Relaxed surfaces of VSeS (R3m)

Miller indices refer to the conventional cell with roughly a = 6.8 Å, c = 17.7 Å. A slab's termination, or an adsorbate's site, needn't be the most stable one. Unless it was free, the lattice is the bulk crystal's, which may come from another functional.

A (01-12) slab (8 S, 8 Se and 8 V atoms, net moment 12.1 μB), relaxed in r2SCAN with the first 12 atoms held:
24
Lattice="6.8409 0 0 0 7.0222 0 0 0 22.0323" pbc="T T F"
V 0 0.013 9.621
V 0 3.987 9.737
S 1.739 5.539 9.818
S 5.102 5.539 9.818
Se 1.623 2.021 9.854
Se 5.218 2.021 9.854
Se 0 0.44 12.178
S 3.42 3.901 12.226
S 3.42 0.454 12.31
Se 0 3.914 12.275
V 1.853 2.182 12.39
V 4.988 2.182 12.39
Se 3.42 6.515 6.298
Se 3.42 4.16 6.583
S 0 0.159 7.261
S 0 3.775 7.334
V 1.498 5.468 7.609
V 5.343 5.468 7.609
V 3.42 3.723 14.438
V 3.42 0.716 14.484
S 1.723 2.213 14.788
S 5.118 2.213 14.788
Se 2.237 5.723 15.542
Se 4.604 5.723 15.542

A (01-12) slab (8 S, 8 Se and 8 V atoms, net moment 12 μB), relaxed in r2SCAN with the first 12 atoms held:
24
Lattice="6.8409 0 0 0 7.0222 0 0 0 22.0323" pbc="T T F"
Se 2.237 5.723 5.24
Se 4.604 5.723 5.24
S 1.723 2.213 5.994
S 5.118 2.213 5.994
V 3.42 0.716 6.298
V 3.42 3.723 6.344
V 1.853 2.182 8.392
V 4.988 2.182 8.392
S 3.42 0.454 8.472
Se 0 3.914 8.508
Se 0 0.44 8.604
S 3.42 3.901 8.556
Se 1.693 2.182 10.948
Se 5.148 2.182 10.948
V 0 4.089 11.045
S 1.752 5.697 10.954
S 5.089 5.697 10.954
V 0 0.276 11.092
V 1.48 5.678 13.135
V 5.36 5.678 13.135
S 0 3.969 13.448
S 0 0.364 13.488
Se 3.42 4.468 14.265
Se 3.42 6.835 14.321

A (01-12) slab with CO2H added as an adsorbate (1 C, 1 H, 2 O, 8 S, 8 Se and 8 V atoms, net moment 11.4 μB), relaxed in r2SCAN with the first 12 atoms held:
28
Lattice="6.8409 0 0 0 7.0222 0 0 0 22.0323" pbc="T T F"
Se 3.42 6.515 5.048
Se 3.42 4.16 5.333
S 0 0.159 6.011
S 0 3.775 6.084
V 1.498 5.468 6.359
V 5.343 5.468 6.359
V 0 0.013 8.371
V 0 3.987 8.487
Se 1.623 2.021 8.604
Se 5.218 2.021 8.604
S 1.739 5.539 8.568
S 5.102 5.539 8.568
Se 6.839 0.285 10.914
Se 6.84 3.806 10.975
S 3.419 0.265 11.084
V 1.904 2.043 11.125
V 4.933 2.043 11.126
S 3.419 3.796 11.06
V 3.417 0.603 13.398
S 1.567 2.021 13.381
S 5.268 2.021 13.383
V 3.417 3.412 13.39
Se 2.242 5.5 14.335
Se 4.587 5.501 14.342
O 3.416 1.268 15.424
C 3.419 2.518 15.398
H 3.43 4.068 16.45
O 3.425 3.108 16.583

A (01-12) slab with CO2H added as an adsorbate (1 C, 1 H, 2 O, 8 S, 8 Se and 8 V atoms, net moment 11.3 μB), relaxed in r2SCAN with the first 12 atoms held:
28
Lattice="6.8409 0 0 0 7.0222 0 0 0 22.0323" pbc="T T F"
Se 3.42 6.515 5.048
Se 3.42 4.16 5.333
S 0 0.159 6.011
S 0 3.775 6.084
V 1.498 5.468 6.359
V 5.343 5.468 6.359
V 0 0.013 8.371
V 0 3.987 8.487
Se 1.623 2.021 8.604
Se 5.218 2.021 8.604
S 1.739 5.539 8.568
S 5.102 5.539 8.568
Se 0.005 0.206 10.946
S 3.424 0.304 10.98
S 3.424 3.707 10.981
Se 0.005 3.82 11.009
V 1.731 2.004 11.157
V 5.13 2.003 11.157
V 3.471 0.431 13.166
V 3.471 3.576 13.166
S 5.128 2.003 13.539
S 1.809 2.003 13.577
Se 1.742 5.516 13.736
Se 4.871 5.515 13.828
C 1.683 5.512 15.776
H 3.588 5.5 15.759
O 0.616 5.518 16.292
O 2.84 5.503 16.4

A (01-12) slab (8 S, 8 Se and 8 V atoms, net moment 12.1 μB), relaxed in r2SCAN with the first 12 atoms held:
24
Lattice="6.8409 0 0 0 7.0222 0 0 0 22.0323" pbc="T T F"
Se 3.42 6.515 5.048
Se 3.42 4.16 5.333
S 0 0.159 6.011
S 0 3.775 6.084
V 1.498 5.468 6.359
V 5.343 5.468 6.359
V 0 0.013 8.371
V 0 3.987 8.487
Se 1.623 2.021 8.604
Se 5.218 2.021 8.604
S 1.739 5.539 8.568
S 5.102 5.539 8.568
S 3.42 0.352 10.946
Se -0.001 0.162 10.965
S 3.42 3.656 10.956
Se 6.84 3.859 11.033
V 1.639 2.001 11.148
V 5.199 2 11.149
V 3.418 0.507 13.112
V 3.418 3.473 13.12
S 1.726 1.988 13.546
S 5.112 1.988 13.549
Se 2.222 5.504 14.157
Se 4.587 5.504 14.189

A (01-12) slab with CO2H added as an adsorbate (1 C, 1 H, 2 O, 8 S, 8 Se and 8 V atoms, net moment 11.4 μB), relaxed in r2SCAN with the first 12 atoms held:
28
Lattice="6.8409 0 0 0 7.0222 0 0 0 22.0323" pbc="T T F"
Se 3.42 6.515 5.048
Se 3.42 4.16 5.333
S 0 0.159 6.011
S 0 3.775 6.084
V 1.498 5.468 6.359
V 5.343 5.468 6.359
V 0 0.013 8.371
V 0 3.987 8.487
Se 1.623 2.021 8.604
Se 5.218 2.021 8.604
S 1.739 5.539 8.568
S 5.102 5.539 8.568
Se 0 0.247 10.91
Se 0 3.803 10.977
S 3.421 0.255 11.061
V 1.865 2.012 11.134
V 4.975 2.011 11.134
S 3.421 3.767 11.068
V 3.419 0.596 13.343
V 3.42 3.405 13.349
S 1.591 2 13.417
S 5.249 1.999 13.416
Se 2.248 5.513 14.179
Se 4.593 5.514 14.182
O 3.42 0.88 15.428
O 3.422 3.123 15.431
C 3.418 2 15.994
H 3.415 1.999 17.092

A (01-12) slab with CO2H added as an adsorbate (1 C, 1 H, 2 O, 8 S, 8 Se and 8 V atoms, net moment 11.3 μB), relaxed in r2SCAN with the first 12 atoms held:
28
Lattice="6.8409 0 0 0 7.0222 0 0 0 22.0323" pbc="T T F"
Se 2.237 5.723 5.24
Se 4.604 5.723 5.24
S 1.723 2.213 5.994
S 5.118 2.213 5.994
V 3.42 0.716 6.298
V 3.42 3.723 6.344
V 1.853 2.182 8.392
V 4.988 2.182 8.392
S 3.42 0.454 8.472
Se 0 3.914 8.508
Se 0 0.44 8.604
S 3.42 3.901 8.556
Se 1.677 2.169 10.903
Se 5.165 2.169 10.903
S 1.765 5.685 11.04
S 5.074 5.684 11.039
V 0 0.174 11.113
V 0 4.16 11.058
S 0.001 3.817 13.343
V 1.38 5.661 13.312
V 5.462 5.661 13.311
S 0.001 0.487 13.396
Se 3.422 4.465 14.166
Se 3.422 6.819 14.215
O 1.117 5.621 15.411
O 5.725 5.621 15.412
C 0.001 5.61 15.98
H 0.002 5.592 17.078

A (01-12) slab (8 S, 8 Se and 8 V atoms, net moment 12.1 μB), relaxed in r2SCAN with the first 12 atoms held:
24
Lattice="6.8409 0 0 0 7.0222 0 0 0 22.0323" pbc="T T F"
Se 3.42 6.515 5.048
Se 3.42 4.16 5.333
S 0 0.159 6.011
S 0 3.775 6.084
V 1.498 5.468 6.359
V 5.343 5.468 6.359
V 0 0.013 8.371
V 0 3.987 8.487
Se 1.623 2.021 8.604
Se 5.218 2.021 8.604
S 1.739 5.539 8.568
S 5.102 5.539 8.568
Se 0 0.246 10.959
S 3.42 0.249 10.979
Se 0 3.779 11.021
S 3.42 3.758 10.986
V 1.813 2.002 11.11
V 5.027 2.001 11.11
V 3.42 0.492 13.161
V 3.42 3.501 13.166
S 1.73 1.995 13.516
S 5.11 1.995 13.515
Se 2.236 5.51 14.249
Se 4.602 5.51 14.25
